Relaxed structures from a DFT study of cyclo[C(C)CHCHCHCH] adsorbed on Ni-terminated δ-Ni2Si(100) (axes b < a < c)

They can include metastable forms and reference structures, such as a clean host or a free molecule. Learned potentials proposed many of the starting structures, and made any amorphous part.

A slab (C6H4Ni48Si24), relaxed in rev-vdW-DF2 with the first 32 atoms held:
82
Lattice="10.2355 0 0 -0.551 10.2207 0 0 0 22.5" pbc="T T F"
Ni 0.311 1.679 6
Ni 7.85 4.234 6
Ni 5.154 6.789 6
Ni 2.457 9.344 6
Ni 4.737 0.949 6.646
Ni 2.041 3.504 6.646
Ni 9.58 6.059 6.646
Ni 6.883 8.614 6.646
Si 9.008 0.055 6.872
Si 6.311 2.61 6.872
Si 3.615 5.165 6.872
Si 0.918 7.72 6.872
Si 2.542 1.332 7.232
Si -0.155 3.887 7.232
Si 7.384 6.443 7.232
Si 4.687 8.998 7.232
Ni 8.507 2.226 7.459
Ni 5.81 4.782 7.459
Ni 3.114 7.337 7.459
Ni 0.417 9.892 7.459
Ni 6.777 0.401 8.104
Ni 4.081 2.956 8.104
Ni 1.384 5.511 8.104
Ni 8.923 8.067 8.104
Ni 0.762 2.154 8.508
Ni 8.3 4.709 8.508
Ni 5.604 7.264 8.508
Ni 2.907 9.819 8.508
Ni 9.268 0.329 9.154
Ni 6.571 2.884 9.154
Ni 3.874 5.439 9.154
Ni 1.178 7.994 9.154
Si 4.992 1.219 9.345
Si 2.309 3.769 9.318
Si 9.836 6.333 9.349
Si 7.131 8.89 9.314
Si 3.357 7.595 9.734
Si 8.747 2.493 9.783
Si 6.057 5.024 9.782
Si 0.662 10.141 9.761
Ni 2.776 1.563 9.938
Ni 0.108 4.16 9.929
Ni 7.626 6.703 9.923
Ni 4.911 9.244 9.932
Ni 7.167 0.878 10.516
Ni 4.541 3.364 10.526
Ni 9.353 8.56 10.537
Ni 1.901 5.998 10.672
Ni 7.955 4.343 11.039
Ni 5.116 6.798 11.046
Ni 0.325 1.628 11.08
Ni 2.416 9.268 11.101
Ni 2.002 3.432 11.527
Ni 6.827 8.572 11.527
Ni 4.67 0.874 11.578
Ni 9.607 6.098 11.603
Si 0.927 7.699 12.004
Si 8.887 0.047 12.055
Si 3.607 5.037 12.062
Ni 8.43 2.253 12.21
Si -0.16 3.859 12.244
Ni 5.84 4.726 12.204
Si 4.652 8.945 12.249
Si 2.485 1.269 12.276
Si 6.188 2.489 12.302
Si 7.373 6.454 12.265
Ni 0.327 9.873 12.531
Ni 3.178 7.241 12.634
Ni 6.731 0.331 12.868
Ni 4.005 2.896 12.867
Ni 1.422 5.319 13.035
Ni 8.797 8.153 12.953
C 0.181 8.46 13.787
C 1.096 7.622 14.414
C 2.56 7.852 14.499
H 2.991 8.836 14.678
C 0.855 6.221 14.795
C 3.159 6.604 14.785
C 2.114 5.598 14.984
H 4.206 6.447 15.04
H -0.122 5.839 15.082
H 2.288 4.624 15.437

A slab (C6H4Ni48Si24), relaxed in rev-vdW-DF2 with the first 32 atoms held:
82
Lattice="10.2355 0 0 -0.551 10.2207 0 0 0 22.5" pbc="T T F"
Ni 0.311 1.679 6
Ni 7.85 4.234 6
Ni 5.154 6.789 6
Ni 2.457 9.344 6
Ni 4.737 0.949 6.646
Ni 2.041 3.504 6.646
Ni 9.58 6.059 6.646
Ni 6.883 8.614 6.646
Si 9.008 0.055 6.872
Si 6.311 2.61 6.872
Si 3.615 5.165 6.872
Si 0.918 7.72 6.872
Si 2.542 1.332 7.232
Si -0.155 3.887 7.232
Si 7.384 6.443 7.232
Si 4.687 8.998 7.232
Ni 8.507 2.226 7.459
Ni 5.81 4.782 7.459
Ni 3.114 7.337 7.459
Ni 0.417 9.892 7.459
Ni 6.777 0.401 8.104
Ni 4.081 2.956 8.104
Ni 1.384 5.511 8.104
Ni 8.923 8.067 8.104
Ni 0.762 2.154 8.508
Ni 8.3 4.709 8.508
Ni 5.604 7.264 8.508
Ni 2.907 9.819 8.508
Ni 9.268 0.329 9.154
Ni 6.571 2.884 9.154
Ni 3.874 5.439 9.154
Ni 1.178 7.994 9.154
Si 4.986 1.225 9.314
Si 2.296 3.774 9.345
Si 9.848 6.324 9.318
Si 7.14 8.888 9.35
Si 0.66 10.151 9.734
Si 8.752 2.475 9.761
Si 6.05 5.049 9.783
Si 3.361 7.579 9.782
Ni 2.766 1.579 9.932
Ni 0.079 4.119 9.938
Ni 7.647 6.716 9.93
Ni 4.93 9.259 9.923
Ni 7.207 0.895 10.537
Ni 4.471 3.433 10.516
Ni 1.845 5.92 10.526
Ni 9.44 8.553 10.672
Ni 5.259 6.898 11.04
Ni 2.42 9.354 11.046
Ni 0.27 1.604 11.1
Ni 7.864 4.184 11.08
Ni 4.682 0.907 11.527
Ni 9.541 5.988 11.527
Ni 1.973 3.43 11.578
Ni 6.912 8.653 11.605
Si 9.017 0.034 12.004
Si 6.19 2.602 12.055
Si 0.91 7.593 12.063
Si 2.508 1.28 12.248
Ni 5.734 4.809 12.21
Si 7.38 6.415 12.245
Ni 3.143 7.282 12.204
Si 10.024 3.824 12.276
Si 3.491 5.045 12.301
Si 4.678 9.009 12.266
Ni 8.417 2.207 12.53
Ni 0.482 9.798 12.635
Ni 4.035 2.887 12.867
Ni 1.308 5.452 12.868
Ni 6.652 0.488 12.953
Ni 8.963 7.875 13.037
C 8.271 0.796 13.787
C 8.637 10.182 14.417
C 0.416 0.196 14.498
H 0.845 1.181 14.672
C 8.401 8.78 14.798
C 0.469 9.171 14.785
C 9.663 8.162 14.985
H 1.518 9.018 15.038
H 7.425 8.396 15.086
H 9.842 7.188 15.438
